Relaxed structures from a DFT study of O on C's site at the Si core of the basal 30° Shockley partial in SiC (P63mc)

They can include metastable forms and reference structures, such as a clean host or a free molecule. Learned potentials proposed many of the starting structures, and made any amorphous part.

The defect in the dipole's cell (C447OSi448, charge +2), relaxed in r2SCAN:
896
Lattice="19.1785 -20.1684 -0.681 18.2296 20.1684 0.7312 0 0 12.3107" pbc="T T T"
Si 11.869 0.265 0.046
Si 20.814 -2.2 0.131
C 15.396 -0.33 0.086
C 17.271 -17.956 0.197
Si 20.839 -17.331 0.198
C 20.896 -5.353 0.241
Si 19.102 -4.729 0.229
C 19.052 -2.834 0.158
C 24.433 -2.801 0.181
Si 15.49 -2.218 0.193
Si 26.199 -2.15 0.204
C 15.553 -15.432 0.291
C 20.887 -15.441 0.252
Si 19.117 -14.806 0.264
C 19.141 -12.913 0.294
C 24.502 -12.926 0.315
Si 15.587 -12.284 0.328
Si 20.927 -12.289 0.293
C 15.592 -10.403 0.327
C 20.932 -10.398 0.303
Si 17.37 -9.77 0.304
Si 22.713 -9.764 0.324
C 17.361 -7.879 0.285
C 22.705 -7.861 0.316
Si 15.582 -7.259 0.3
Si 20.916 -7.245 0.283
C 15.562 -5.375 0.272
Si 13.781 -4.755 0.312
Si 24.466 -4.702 0.276
C 13.742 -2.862 0.276
Si 10.25 -2.317 0.337
C 13.805 -12.904 0.367
C 10.257 -10.392 0.428
C 26.288 -10.402 0.383
Si 12.036 -9.772 0.378
Si 28.07 -9.771 0.45
C 12.033 -7.893 0.358
Si 10.252 -7.284 0.418
Si 26.282 -7.218 0.39
C 10.249 -5.414 0.422
C 26.279 -5.297 0.356
C 28.066 -7.852 0.474
Si 8.479 -4.784 0.496
Si 29.886 -4.698 0.53
C 8.486 -2.906 0.536
C 31.663 -5.334 0.592
C 29.912 -2.74 0.567
Si 8.667 0.248 0.592
C 3.219 -2.845 0.666
Si 4.999 -2.221 0.65
Si 31.749 -2.196 0.681
C 5.072 -0.327 0.749
C 31.865 -0.29 0.827
Si 3.327 0.313 0.778
Si 35.429 0.326 0.837
C 3.425 2.203 0.875
Si 7.051 2.787 0.939
C 8.848 2.115 0.989
Si 33.753 2.856 0.97
C 7.09 4.686 0.997
Si 5.305 5.338 0.966
Si 7.112 7.859 1.04
C 30.214 2.279 1.051
Si 10.698 5.296 1.122
Si 32.023 5.383 1.074
C 10.69 7.213 1.123
Si 30.293 0.477 1.202
Si 28.476 2.987 1.155
C 28.491 4.825 1.165
Si 26.706 5.424 1.242
C 26.709 7.295 1.232
Si 12.473 7.852 1.205
Si 28.486 7.909 1.174
C 12.464 9.756 1.214
Si 24.926 10.4 1.228
C 24.928 12.279 1.223
Si 12.469 12.923 1.246
C 25.005 2.247 1.312
C 12.498 4.685 1.258
C 23.186 4.75 1.321
Si 16.077 5.35 1.327
Si 21.403 5.373 1.341
C 16.053 7.247 1.282
C 21.386 7.263 1.309
Si 17.828 7.876 1.303
Si 23.154 7.896 1.284
C 17.818 9.766 1.291
C 23.15 9.774 1.265
Si 14.247 10.39 1.26
Si 19.597 10.399 1.292
C 14.249 12.297 1.28
C 19.602 12.293 1.299
Si 17.828 12.914 1.307
Si 23.158 12.909 1.27
C 17.851 14.806 1.338
C 23.173 14.791 1.301
Si 16.083 15.436 1.337
Si 21.411 15.431 1.337
Si 25.07 0.354 1.438
C 14.341 2.19 1.421
C 19.708 2.215 1.426
Si 12.524 2.786 1.353
Si 17.916 2.838 1.425
Si 23.219 2.866 1.369
C 17.867 4.726 1.357
C 16.129 17.336 1.399
Si 17.926 17.963 1.417
C 23.351 -0.301 1.519
Si 19.805 0.321 1.532
C 18 19.859 1.496
C 18.061 -0.321 1.573
Si 14.452 0.299 1.6
C 19.931 -17.959 1.723
Si 18.174 -17.325 1.745
C 16.394 -2.846 1.732
C 21.731 -2.823 1.693
Si 18.148 -2.21 1.685
Si 23.496 -2.187 1.687
C 12.663 -0.351 1.694
C 18.216 -15.438 1.798
Si 16.452 -14.799 1.831
Si 21.795 -14.814 1.8
C 21.819 -12.915 1.83
Si 18.254 -12.287 1.838
C 18.26 -10.401 1.841
Si 20.039 -9.767 1.839
C 14.694 -7.881 1.848
C 20.03 -7.871 1.824
Si 18.246 -7.252 1.817
C 18.225 -5.364 1.78
C 23.581 -5.334 1.817
Si 16.44 -4.738 1.793
Si 21.778 -4.72 1.774
C 27.207 -2.715 1.815
Si 12.828 -2.233 1.807
C 16.471 -12.911 1.859
Si 12.924 -12.27 1.917
Si 23.607 -12.294 1.851
C 12.928 -10.398 1.909
C 23.609 -10.396 1.869
Si 14.703 -9.769 1.869
Si 25.393 -9.763 1.913
C 25.387 -7.847 1.918
Si 12.913 -7.264 1.884
Si 23.594 -7.233 1.86
C 12.894 -5.379 1.867
Si 11.113 -4.757 1.944
Si 27.187 -4.661 1.903
Si 9.364 -9.772 1.976
C 9.362 -7.899 1.963
Si 7.589 -7.275 2.022
Si 28.966 -7.226 2.029
C 7.597 -5.401 2.045
C 28.977 -5.303 2.042
C 11.067 -2.832 1.951
Si 5.838 -4.75 2.105
Si 7.665 -2.259 2.117
Si 29.044 -2.168 2.144
Si 32.581 -4.723 2.158
C 5.875 -2.856 2.164
C 32.621 -2.816 2.22
Si 2.35 -2.209 2.216
C 7.826 -0.367 2.195
Si 34.434 -2.206 2.263
C 2.418 -0.314 2.294
Si 0.67 0.32 2.317
Si 6.026 0.287 2.277
C 34.522 -0.307 2.365
Si 32.795 0.348 2.444
Si 27.639 0.542 2.372
C 6.125 2.175 2.445
Si 4.346 2.82 2.431
C 29.282 -0.291 2.497
C 32.851 2.229 2.509
C 4.394 4.714 2.489
Si 9.781 2.727 2.619
Si 31.119 2.901 2.618
C 9.792 4.647 2.625
C 31.127 4.765 2.625
Si 8.002 5.309 2.559
C 8.008 7.223 2.584
C 27.624 2.358 2.7
Si 29.368 5.428 2.701
C 29.376 7.296 2.705
Si 9.793 7.848 2.652
C 9.787 9.758 2.678
Si 11.569 10.391 2.744
Si 25.845 2.92 2.825
C 25.83 4.787 2.798
Si 13.395 5.329 2.799
Si 24.052 5.398 2.845
C 13.376 7.232 2.759
C 18.722 7.255 2.849
C 24.044 7.28 2.821
Si 15.154 7.866 2.809
Si 20.493 7.885 2.845
Si 25.816 7.906 2.778
C 15.143 9.762 2.805
C 20.486 9.77 2.829
C 25.816 9.776 2.759
Si 16.925 10.394 2.828
Si 22.262 10.402 2.809
C 11.568 12.305 2.769
C 16.93 12.293 2.841
C 22.267 12.29 2.811
Si 15.152 12.914 2.829
Si 20.496 12.914 2.839
C 11.607 2.136 2.896
C 22.36 2.228 2.927
Si 15.239 2.824 2.949
C 15.192 4.714 2.866
C 20.529 4.735 2.892
Si 18.744 5.361 2.889
C 15.174 14.812 2.86
C 20.515 14.801 2.87
Si 18.75 15.435 2.887
C 18.793 17.33 2.945
C 26.065 -0.251 2.987
Si 22.445 0.336 3.043
C 17.039 2.206 2.974
Si 20.575 2.848 2.95
C 15.404 -0.334 3.131
C 20.703 -0.312 3.089
Si 17.149 0.311 3.087
C 19.051 -2.834 3.238
Si 20.812 -2.2 3.211
C 17.273 -17.956 3.275
Si 20.84 -17.332 3.274
C 20.888 -15.442 3.329
Si 19.117 -14.807 3.342
C 15.563 -5.376 3.346
C 20.895 -5.354 3.32
Si 19.102 -4.729 3.308
C 13.743 -2.867 3.333
C 24.449 -2.788 3.258
Si 15.491 -2.222 3.258
Si 26.229 -2.127 3.283
Si 11.792 0.255 3.295
C 15.554 -15.43 3.371
C 13.807 -12.9 3.447
C 19.141 -12.913 3.372
C 24.5 -12.923 3.392
Si 15.588 -12.283 3.406
Si 20.927 -12.289 3.371
C 15.593 -10.403 3.402
C 20.932 -10.398 3.381
Si 17.37 -9.77 3.381
Si 22.713 -9.765 3.401
C 12.033 -7.893 3.435
C 17.362 -7.879 3.361
C 22.705 -7.862 3.394
Si 15.582 -7.26 3.377
Si 20.916 -7.245 3.362
C 26.282 -5.298 3.431
Si 13.782 -4.757 3.384
Si 24.475 -4.694 3.353
C 10.257 -10.39 3.507
C 26.288 -10.402 3.461
Si 12.037 -9.772 3.454
Si 28.071 -9.77 3.526
C 28.067 -7.851 3.549
Si 10.252 -7.285 3.487
Si 26.283 -7.216 3.466
C 10.247 -5.416 3.492
Si 8.476 -4.79 3.585
Si 29.895 -4.705 3.623
C 8.474 -2.917 3.646
Si 10.229 -2.316 3.598
C 31.672 -5.347 3.672
C 3.219 -2.844 3.738
C 29.936 -2.8 3.683
Si 5 -2.221 3.72
Si 31.751 -2.192 3.776
C 5.081 -0.326 3.792
Si 3.33 0.312 3.835
Si 8.594 0.263 3.841
C 31.866 -0.29 3.946
Si 35.432 0.325 3.925
C 3.428 2.202 3.95
Si 7.037 2.803 4.024
Si 5.301 5.343 4.044
Si 30.124 0.364 4.067
C 8.812 2.139 4.086
C 30.209 2.246 4.128
Si 33.755 2.857 4.057
C 7.082 4.696 4.076
Si 7.112 7.859 4.118
C 10.218 -0.506 4.16
Si 28.473 2.933 4.235
C 28.485 4.8 4.245
Si 10.7 5.296 4.196
Si 32.026 5.388 4.162
C 10.691 7.213 4.199
C 12.504 4.689 4.329
Si 26.709 5.419 4.32
C 26.71 7.293 4.31
Si 12.473 7.851 4.282
Si 28.485 7.912 4.253
C 12.464 9.756 4.292
C 23.15 9.776 4.343
Si 14.249 10.388 4.338
Si 24.926 10.401 4.305
C 24.929 12.281 4.3
Si 12.473 12.92 4.324
Si 23.158 12.909 4.345
C 25.001 2.26 4.387
Si 12.537 2.796 4.425
Si 23.22 2.868 4.445
C 17.865 4.725 4.435
C 23.183 4.753 4.398
Si 16.075 5.348 4.405
Si 21.402 5.375 4.419
C 16.052 7.246 4.36
C 21.385 7.265 4.386
Si 17.827 7.876 4.381
Si 23.152 7.898 4.361
C 17.818 9.766 4.369
Si 19.597 10.399 4.369
C 14.252 12.293 4.358
C 19.602 12.292 4.377
Si 17.828 12.914 4.385
C 17.851 14.805 4.416
C 23.173 14.792 4.373
Si 16.083 15.436 4.415
Si 21.411 15.431 4.412
Si 25.107 0.372 4.497
C 14.358 2.192 4.494
C 19.706 2.215 4.504
Si 17.914 2.836 4.504
C 16.128 17.335 4.475
Si 17.925 17.962 4.494
C 23.366 -0.29 4.581
Si 19.795 0.32 4.611
C 18.002 19.859 4.575
C 18.043 -0.32 4.653
Si 14.537 0.298 4.662
C 19.934 -17.96 4.801
Si 18.175 -17.327 4.824
C 16.383 -2.842 4.81
C 21.734 -2.82 4.767
Si 18.141 -2.209 4.763
Si 23.5 -2.176 4.758
C 12.848 -0.366 4.75
C 18.216 -15.439 4.877
Si 16.452 -14.8 4.91
Si 21.792 -14.81 4.878
C 16.47 -12.911 4.938
C 21.817 -12.913 4.908
Si 18.254 -12.287 4.916
Si 23.607 -12.294 4.93
C 18.259 -10.401 4.919
C 23.61 -10.396 4.947
Si 14.707 -9.775 4.947
Si 20.038 -9.768 4.917
C 14.705 -7.894 4.926
C 20.029 -7.872 4.902
Si 18.245 -7.252 4.895
Si 23.595 -7.233 4.935
C 12.927 -5.419 4.945
C 18.222 -5.364 4.858
C 23.582 -5.335 4.891
Si 16.435 -4.737 4.871
Si 21.78 -4.718 4.85
C 27.197 -2.732 4.893
Si 12.873 -2.26 4.881
Si 12.924 -12.27 4.997
C 12.928 -10.397 4.987
Si 25.393 -9.762 4.99
C 9.365 -7.891 5.042
C 25.388 -7.847 4.995
Si 12.93 -7.284 4.962
Si 11.153 -4.837 5.018
Si 27.186 -4.665 4.979
C 11.167 -3.008 5.02
Si 9.365 -9.769 5.055
Si 7.588 -7.277 5.102
Si 28.965 -7.231 5.108
C 7.589 -5.406 5.126
C 28.973 -5.32 5.124
Si 5.828 -4.756 5.184
Si 32.586 -4.728 5.234
C 5.842 -2.87 5.243
Si 7.602 -2.251 5.199
Si 29.017 -2.158 5.217
C 32.636 -2.827 5.301
Si 2.356 -2.209 5.293
Si 34.438 -2.203 5.343
C 7.614 -0.358 5.295
C 2.436 -0.313 5.371
C 34.529 -0.306 5.446
Si 0.678 0.318 5.396
Si 5.929 0.303 5.369
C 29.157 -0.268 5.53
Si 32.787 0.335 5.488
C 6.101 2.189 5.526
Si 4.336 2.832 5.511
C 32.851 2.222 5.584
C 4.388 4.721 5.567
Si 8.004 5.31 5.636
Si 9.8 2.74 5.687
Si 31.105 2.874 5.66
C 9.797 4.654 5.702
C 31.127 4.753 5.7
C 8.008 7.223 5.662
Si 9.793 7.847 5.729
C 27.591 2.371 5.778
Si 29.371 5.426 5.767
C 13.374 7.23 5.838
C 29.377 7.296 5.779
C 9.787 9.757 5.755
C 25.816 9.779 5.836
Si 11.57 10.389 5.821
C 11.569 12.302 5.847
C 10.244 -0.515 5.899
Si 25.833 2.933 5.898
C 15.19 4.713 5.947
C 25.822 4.797 5.877
Si 13.393 5.325 5.879
Si 24.048 5.403 5.922
C 18.722 7.255 5.926
C 24.042 7.284 5.898
Si 15.154 7.864 5.887
Si 20.493 7.885 5.923
Si 25.816 7.907 5.854
C 15.143 9.759 5.883
C 20.486 9.771 5.907
Si 16.926 10.393 5.906
Si 22.262 10.403 5.887
C 16.931 12.291 5.919
C 22.268 12.292 5.888
Si 15.154 12.912 5.907
Si 20.496 12.915 5.916
C 15.178 14.808 5.938
C 20.517 14.802 5.947
C 25.947 -0.286 6.041
C 11.638 2.155 5.955
C 22.362 2.229 6.004
Si 15.235 2.823 6.03
Si 20.576 2.848 6.027
C 20.529 4.735 5.969
Si 18.745 5.361 5.966
Si 18.751 15.435 5.965
C 18.795 17.331 6.023
Si 22.452 0.336 6.109
Si 27.58 0.557 6.141
C 17.037 2.206 6.056
C 15.396 -0.33 6.242
C 20.708 -0.312 6.162
Si 11.869 0.265 6.202
Si 17.145 0.312 6.185
C 19.052 -2.834 6.313
C 24.431 -2.801 6.336
Si 15.49 -2.218 6.348
Si 20.813 -2.2 6.286
Si 26.199 -2.14 6.344
C 17.27 -17.958 6.354
Si 20.839 -17.331 6.354
C 15.552 -15.436 6.449
C 20.888 -15.442 6.407
Si 19.118 -14.806 6.42
C 19.141 -12.913 6.449
Si 20.927 -12.289 6.449
C 17.361 -7.879 6.44
Si 20.916 -7.245 6.438
C 15.562 -5.375 6.427
C 20.896 -5.354 6.396
Si 19.102 -4.729 6.384
Si 24.468 -4.7 6.43
C 13.742 -2.862 6.431
C 13.804 -12.907 6.527
C 24.502 -12.926 6.47
Si 15.586 -12.285 6.485
C 15.592 -10.404 6.483
C 20.932 -10.398 6.459
C 26.287 -10.403 6.539
Si 12.036 -9.772 6.534
Si 17.369 -9.771 6.459
Si 22.713 -9.764 6.479
C 12.033 -7.893 6.513
C 22.705 -7.861 6.471
Si 15.582 -7.259 6.455
Si 26.283 -7.217 6.544
C 26.279 -5.3 6.51
Si 13.781 -4.755 6.467
Si 10.25 -2.317 6.493
C 10.257 -10.392 6.584
Si 28.07 -9.772 6.604
C 28.066 -7.855 6.628
Si 10.252 -7.284 6.574
C 10.249 -5.414 6.577
C 31.673 -5.35 6.749
Si 8.479 -4.784 6.651
Si 29.896 -4.708 6.691
C 8.486 -2.906 6.691
C 29.94 -2.804 6.749
Si 8.667 0.248 6.747
C 3.218 -2.845 6.821
Si 4.999 -2.222 6.806
Si 31.755 -2.197 6.842
C 5.072 -0.327 6.904
Si 3.326 0.313 6.934
C 31.875 -0.299 7
Si 35.426 0.322 6.999
C 3.425 2.203 7.03
Si 30.144 0.347 7.068
C 8.848 2.115 7.145
Si 7.051 2.787 7.094
Si 33.747 2.849 7.126
Si 5.305 5.338 7.121
C 30.199 2.238 7.192
C 7.09 4.686 7.152
Si 32.02 5.376 7.235
Si 7.112 7.859 7.196
Si 28.477 2.978 7.296
C 28.49 4.826 7.32
Si 10.698 5.296 7.277
C 10.69 7.213 7.278
Si 28.486 7.908 7.33
C 12.498 4.685 7.413
Si 26.707 5.425 7.395
C 16.053 7.247 7.438
C 26.708 7.297 7.387
Si 12.473 7.851 7.36
Si 23.152 7.898 7.439
C 12.464 9.755 7.369
C 17.818 9.766 7.447
C 23.15 9.776 7.421
Si 14.249 10.387 7.415
Si 19.597 10.398 7.447
Si 24.926 10.4 7.384
C 14.253 12.291 7.436
C 24.928 12.28 7.379
Si 12.474 12.917 7.4
Si 23.158 12.909 7.425
C 24.999 2.251 7.467
Si 12.524 2.786 7.509
Si 23.219 2.867 7.524
C 17.867 4.726 7.513
C 23.183 4.752 7.476
Si 16.077 5.35 7.482
Si 21.402 5.374 7.497
C 21.384 7.264 7.464
Si 17.828 7.876 7.459
C 19.603 12.292 7.455
Si 17.829 12.913 7.463
C 17.852 14.805 7.494
C 23.173 14.791 7.456
Si 16.084 15.435 7.493
Si 21.41 15.43 7.492
Si 25.061 0.354 7.582
C 14.342 2.19 7.577
C 19.708 2.216 7.581
Si 17.917 2.838 7.581
C 16.13 17.334 7.555
Si 17.925 17.962 7.573
C 18.06 -0.322 7.729
C 23.34 -0.299 7.677
Si 19.805 0.321 7.688
C 18 19.859 7.654
C 21.728 -2.824 7.848
Si 18.148 -2.21 7.84
Si 23.492 -2.184 7.838
C 12.663 -0.351 7.849
Si 14.452 0.299 7.755
C 19.932 -17.959 7.879
Si 18.174 -17.326 7.899
C 18.225 -5.365 7.935
Si 16.44 -4.738 7.948
Si 21.777 -4.72 7.929
C 16.394 -2.846 7.887
C 18.216 -15.439 7.953
Si 16.452 -14.801 7.985
Si 21.795 -14.814 7.955
C 16.471 -12.913 8.014
C 21.819 -12.916 7.985
Si 18.254 -12.287 7.993
Si 23.607 -12.295 8.007
C 18.259 -10.401 7.997
C 23.609 -10.396 8.024
Si 14.702 -9.769 8.024
Si 20.039 -9.767 7.994
C 14.694 -7.881 8.003
C 20.03 -7.872 7.979
Si 12.913 -7.264 8.04
Si 18.246 -7.252 7.972
Si 23.594 -7.234 8.014
C 12.894 -5.379 8.023
C 23.58 -5.335 7.971
C 27.203 -2.723 7.964
Si 12.828 -2.233 7.963
Si 12.923 -12.272 8.074
C 12.927 -10.399 8.065
Si 9.363 -9.773 8.132
Si 25.393 -9.763 8.068
C 9.362 -7.899 8.118
C 25.387 -7.848 8.073
Si 11.113 -4.757 8.099
Si 27.186 -4.663 8.052
C 11.067 -2.832 8.106
Si 7.589 -7.275 8.178
Si 28.965 -7.233 8.184
C 7.597 -5.401 8.201
C 28.973 -5.318 8.199
Si 5.838 -4.75 8.261
Si 32.584 -4.729 8.31
C 5.875 -2.856 8.319
Si 7.665 -2.259 8.272
Si 29.037 -2.174 8.272
C 32.629 -2.826 8.381
Si 2.35 -2.209 8.371
Si 34.436 -2.206 8.421
C 7.826 -0.367 8.351
Si 6.026 0.287 8.433
C 2.418 -0.314 8.45
C 34.514 -0.308 8.529
Si 0.67 0.32 8.474
Si 27.617 0.554 8.493
C 29.257 -0.302 8.613
Si 32.766 0.33 8.556
C 6.126 2.175 8.601
Si 4.346 2.82 8.586
C 4.395 4.713 8.644
C 32.843 2.214 8.663
Si 31.097 2.855 8.727
Si 8.002 5.309 8.715
C 8.008 7.222 8.74
Si 9.781 2.727 8.775
C 9.792 4.646 8.78
C 31.12 4.737 8.784
Si 9.793 7.847 8.807
C 9.787 9.757 8.833
C 27.619 2.367 8.858
Si 29.368 5.42 8.851
C 13.375 7.232 8.915
C 29.376 7.292 8.862
Si 25.816 7.905 8.933
C 25.816 9.776 8.915
Si 11.569 10.389 8.899
C 11.569 12.301 8.925
Si 25.846 2.923 8.974
C 15.192 4.714 9.022
C 20.529 4.735 9.048
C 25.828 4.79 8.952
Si 13.395 5.329 8.954
Si 18.744 5.361 9.044
Si 24.051 5.399 8.998
C 18.722 7.255 9.005
C 24.044 7.281 8.976
Si 15.154 7.865 8.965
Si 20.493 7.885 9.001
C 15.144 9.76 8.961
C 20.486 9.77 8.985
Si 16.926 10.393 8.983
Si 22.262 10.402 8.965
C 16.931 12.291 8.997
C 22.267 12.29 8.967
Si 15.154 12.912 8.984
Si 20.496 12.914 8.994
C 15.177 14.808 9.016
C 20.516 14.801 9.025
Si 18.751 15.434 9.043
C 26.05 -0.25 9.137
C 11.607 2.136 9.051
C 17.039 2.206 9.129
C 22.36 2.229 9.084
Si 15.239 2.824 9.104
Si 20.575 2.849 9.106
C 18.793 17.329 9.101
C 20.701 -0.312 9.247
Si 17.149 0.311 9.243
Si 22.441 0.336 9.197
C 15.405 -0.334 9.286
C 17.27 -17.957 9.429
Si 20.84 -17.332 9.429
C 19.05 -2.834 9.394
C 24.445 -2.789 9.411
Si 15.491 -2.222 9.413
Si 20.811 -2.2 9.366
Si 26.217 -2.119 9.414
C 15.553 -15.434 9.524
C 20.889 -15.442 9.484
Si 19.118 -14.806 9.496
C 19.141 -12.913 9.527
C 24.5 -12.923 9.548
Si 20.927 -12.289 9.526
C 20.932 -10.398 9.536
Si 17.369 -9.771 9.536
C 17.361 -7.879 9.516
C 22.705 -7.862 9.549
Si 15.582 -7.26 9.532
Si 20.916 -7.245 9.517
C 15.563 -5.376 9.502
C 20.895 -5.354 9.475
Si 13.782 -4.757 9.54
Si 19.101 -4.729 9.463
Si 24.471 -4.695 9.506
C 13.743 -2.867 9.488
Si 11.792 0.255 9.45
C 13.805 -12.907 9.601
Si 15.587 -12.285 9.56
C 15.592 -10.404 9.557
C 26.288 -10.402 9.616
Si 12.036 -9.772 9.609
Si 22.713 -9.765 9.556
C 12.033 -7.893 9.59
Si 10.252 -7.285 9.642
Si 26.282 -7.219 9.62
C 10.247 -5.416 9.648
C 26.279 -5.299 9.584
C 10.256 -10.391 9.662
Si 28.07 -9.772 9.682
C 28.066 -7.854 9.706
Si 8.476 -4.79 9.74
C 31.671 -5.347 9.827
Si 29.893 -4.721 9.766
C 8.474 -2.917 9.802
C 29.932 -2.802 9.827
Si 10.229 -2.316 9.753
C 3.219 -2.844 9.893
Si 5.001 -2.221 9.875
Si 31.755 -2.204 9.924
C 5.082 -0.327 9.948
Si 3.331 0.312 9.99
Si 8.594 0.263 9.996
C 31.839 -0.305 10.11
Si 35.428 0.324 10.073
Si 30.125 0.351 10.088
C 3.428 2.202 10.105
C 8.812 2.139 10.241
Si 7.037 2.803 10.179
Si 33.751 2.853 10.198
C 7.082 4.696 10.231
Si 5.301 5.343 10.199
C 10.218 -0.506 10.315
C 30.189 2.202 10.298
Si 32.022 5.378 10.307
Si 7.111 7.858 10.273
Si 28.469 2.931 10.375
C 28.487 4.794 10.404
Si 10.7 5.296 10.351
C 10.691 7.213 10.355
Si 12.473 7.851 10.438
Si 28.486 7.909 10.407
C 12.464 9.755 10.448
C 25.004 2.257 10.541
C 12.504 4.689 10.484
Si 26.71 5.416 10.472
C 16.052 7.246 10.516
C 21.386 7.264 10.542
C 26.711 7.29 10.465
Si 17.828 7.876 10.537
Si 23.154 7.897 10.517
C 17.818 9.766 10.525
C 23.15 9.775 10.499
Si 14.249 10.388 10.493
Si 19.597 10.398 10.525
Si 24.926 10.401 10.46
C 14.252 12.293 10.513
C 19.603 12.292 10.533
C 24.929 12.281 10.456
Si 12.473 12.917 10.478
Si 17.828 12.913 10.541
Si 23.159 12.909 10.501
C 23.174 14.792 10.529
Si 25.105 0.371 10.637
C 14.358 2.192 10.649
Si 12.537 2.796 10.58
Si 23.221 2.867 10.6
C 17.865 4.725 10.591
C 23.185 4.751 10.553
Si 16.075 5.348 10.56
Si 21.403 5.374 10.574
C 17.851 14.805 10.572
Si 16.084 15.435 10.57
Si 21.411 15.431 10.567
C 16.13 17.334 10.633
C 23.367 -0.291 10.74
C 19.706 2.215 10.66
Si 17.914 2.836 10.659
Si 17.926 17.962 10.65
C 18 19.859 10.732
C 18.042 -0.32 10.81
Si 14.537 0.298 10.817
Si 19.795 0.32 10.768
C 21.734 -2.82 10.923
Si 18.141 -2.209 10.919
Si 23.499 -2.177 10.912
C 12.848 -0.366 10.906
C 19.934 -17.96 10.956
Si 18.175 -17.326 10.976
C 18.216 -15.439 11.031
Si 21.792 -14.81 11.033
Si 18.244 -7.252 11.05
C 18.222 -5.364 11.013
C 23.582 -5.335 11.047
Si 16.435 -4.737 11.026
Si 21.779 -4.718 11.006
C 16.383 -2.842 10.966
C 27.185 -2.727 11.044
Si 12.873 -2.26 11.037
Si 16.452 -14.8 11.062
C 16.47 -12.912 11.092
C 21.817 -12.913 11.064
Si 12.924 -12.27 11.149
Si 18.254 -12.287 11.07
Si 23.607 -12.294 11.085
C 12.928 -10.397 11.141
C 18.259 -10.401 11.074
C 23.61 -10.396 11.102
Si 14.707 -9.775 11.102
Si 20.038 -9.768 11.072
Si 25.393 -9.763 11.146
C 14.705 -7.894 11.081
C 20.029 -7.872 11.057
Si 12.93 -7.284 11.117
Si 23.595 -7.234 11.091
C 12.927 -5.419 11.1
Si 27.176 -4.679 11.131
Si 9.365 -9.769 11.209
C 9.365 -7.891 11.197
C 25.388 -7.846 11.151
Si 11.153 -4.837 11.174
C 11.167 -3.008 11.176
Si 7.588 -7.277 11.257
Si 28.963 -7.234 11.263
C 7.589 -5.406 11.281
C 28.969 -5.315 11.276
Si 5.829 -4.756 11.339
Si 28.983 -2.252 11.317
Si 32.585 -4.727 11.389
C 5.843 -2.87 11.398
Si 7.602 -2.251 11.354
Si 2.357 -2.209 11.449
C 32.632 -2.822 11.457
Si 34.439 -2.203 11.497
C 7.614 -0.358 11.451
C 2.437 -0.313 11.526
O 29.032 -0.336 11.475
Si 0.679 0.319 11.55
Si 5.929 0.303 11.524
C 34.52 -0.305 11.599
Si 32.786 0.348 11.624
C 6.101 2.189 11.681
C 32.852 2.223 11.736
Si 4.336 2.832 11.667
C 4.388 4.721 11.722
Si 9.8 2.74 11.842
Si 31.116 2.871 11.799
Si 8.004 5.309 11.792
C 8.008 7.223 11.818
C 27.622 2.334 11.93
C 9.797 4.654 11.857
C 31.125 4.745 11.852
Si 29.371 5.425 11.919
C 29.377 7.293 11.935
Si 9.793 7.847 11.885
C 9.787 9.757 11.911
C 25.833 4.782 12.032
Si 13.393 5.325 12.035
C 13.374 7.23 11.994
Si 15.154 7.865 12.043
Si 25.817 7.906 12.009
C 15.143 9.761 12.039
C 25.817 9.777 11.992
Si 11.569 10.39 11.977
Si 22.262 10.403 12.042
C 11.568 12.304 12.003
C 22.268 12.291 12.044
C 10.244 -0.515 12.055
C 11.638 2.155 12.11
Si 25.836 2.917 12.05
C 15.19 4.713 12.103
C 20.53 4.735 12.125
Si 18.745 5.361 12.121
Si 24.052 5.396 12.077
C 18.722 7.255 12.082
C 24.046 7.278 12.053
Si 20.494 7.885 12.078
C 20.486 9.77 12.062
Si 16.925 10.393 12.061
C 16.93 12.292 12.075
Si 15.153 12.913 12.062
Si 20.496 12.915 12.072
C 15.176 14.809 12.093
C 20.517 14.802 12.103
Si 18.752 15.435 12.12
C 25.971 -0.29 12.185
C 17.036 2.206 12.211
C 22.363 2.228 12.16
Si 15.235 2.823 12.185
Si 20.576 2.848 12.183
C 18.797 17.331 12.179
C 20.71 -0.312 12.319
Si 17.144 0.312 12.341
Si 22.454 0.336 12.264
Si 27.574 0.548 12.331
